Relaxed crystal structures

Mg4TeSe3 (R3m), relaxed in r2SCAN+rVV10:
{"group": "R3m", "cell": {"a": 4.278, "c": 42.023}, "sites": [["Mg", "3a", 0, 0, 0], ["Mg", "3a", 0, 0, 0.2403], ["Mg", "3a", 0, 0, 0.4936], ["Mg", "3a", 0, 0, 0.7467], ["Te", "3a", 0, 0, 0.3065], ["Se", "3a", 0, 0, 0.0611], ["Se", "3a", 0, 0, 0.5547], ["Se", "3a", 0, 0, 0.8078]]}

Mg4TeSe3 (Pmn21), relaxed in r2SCAN+rVV10:
{"group": "Pmn2_1", "cell": {"a": 8.591, "b": 7.435, "c": 6.946}, "sites": [["Mg", "2a", 0, 0.1606, 0.982], ["Mg", "2a", 0, 0.8114, 0.5143], ["Mg", "4b", 0.2617, 0.3417, 0.5154], ["Te", "2a", 0, 0.1635, 0.3838], ["Se", "2a", 0, 0.8256, 0.8847], ["Se", "4b", 0.2486, 0.3351, 0.8857]]}

BaSe (Fm-3m), relaxed in r2SCANh:
{"group": "Fm-3m", "cell": {"a": 6.645}, "sites": [["Ba", "4a", 0, 0, 0], ["Se", "4b", 0.5, 0.5, 0.5]]}
